Relaxed surfaces of MgAlON (Pca21)

Miller indices refer to the conventional cell with roughly a = 5.5 Å, b = 6.4 Å, c = 5.0 Å. A slab's termination, or an adsorbate's site, needn't be the most stable one. Unless it was free, the lattice is the bulk crystal's, which may come from another functional.

A (010) slab (8 Al, 8 Mg, 8 N and 8 O atoms), relaxed in r2SCAN:
32
Lattice="5.0574 0 0 0 5.5229 0 0 0 25.3152" pbc="T T F"
O 3.058 0.398 7.193
O 0.53 2.364 7.193
Mg 4.978 0.538 7.29
Mg 2.449 2.224 7.29
Al 0.039 3.236 8.716
Al 2.567 5.049 8.716
N 3.226 3.303 8.777
N 0.697 4.981 8.777
Al 0.04 0.478 10.218
N 3.227 0.537 10.177
N 0.698 2.225 10.177
Al 2.568 2.283 10.218
O 3.049 3.132 11.783
Mg 0.008 3.219 11.798
Mg 2.537 5.065 11.798
O 0.521 5.152 11.783
O 3.049 0.371 13.533
Mg 0.008 0.458 13.517
Mg 2.537 2.304 13.517
O 0.521 2.391 13.533
Al 0.04 3.24 15.097
N 3.227 3.298 15.139
N 0.698 4.986 15.139
Al 2.568 5.045 15.097
N 3.226 0.542 16.538
N 0.697 2.22 16.538
Al 0.039 0.474 16.599
Al 2.567 2.287 16.599
Mg 4.978 3.299 18.026
Mg 2.449 4.985 18.026
O 3.058 3.159 18.122
O 0.53 5.125 18.122

A (010) slab (12 Al, 12 Mg, 12 N and 12 O atoms), relaxed in r2SCAN with the first 24 atoms held:
48
Lattice="5.0574 0 0 0 5.5229 0 0 0 31.6675" pbc="T T F"
O 3.037 3.131 11.78
Mg 5.052 3.22 11.803
Mg 2.523 5.065 11.803
O 0.508 5.153 11.78
O 3.037 0.37 13.535
Mg 5.052 0.458 13.512
Mg 2.523 2.303 13.512
O 0.508 2.392 13.535
Al 0.032 3.239 15.107
N 3.22 3.301 15.132
N 0.692 4.983 15.132
Al 2.561 5.045 15.107
N 3.22 0.54 16.536
N 0.692 2.222 16.536
Al 0.032 0.478 16.56
Al 2.561 2.284 16.56
O 3.037 3.131 18.132
O 0.508 5.153 18.132
Mg 5.052 3.22 18.155
Mg 2.523 5.065 18.155
O 3.037 0.37 19.887
Mg 5.052 0.458 19.865
Mg 2.523 2.303 19.865
O 0.508 2.392 19.887
O 3.046 0.398 7.195
O 0.518 2.364 7.195
Mg 4.966 0.538 7.291
Mg 2.437 2.224 7.291
Al 0.026 3.236 8.718
Al 2.555 5.049 8.718
N 3.214 3.303 8.778
N 0.685 4.981 8.778
Al 0.026 0.478 10.217
N 3.213 0.537 10.179
N 0.684 2.224 10.179
Al 2.555 2.283 10.217
Al 0.026 3.24 21.45
N 3.213 3.299 21.489
N 0.684 4.986 21.489
Al 2.555 5.044 21.45
Al 0.026 0.474 22.949
N 3.214 0.542 22.889
N 0.685 2.22 22.889
Al 2.555 2.287 22.949
Mg 4.966 3.299 24.376
Mg 2.437 4.985 24.376
O 3.046 3.159 24.473
O 0.518 5.125 24.473
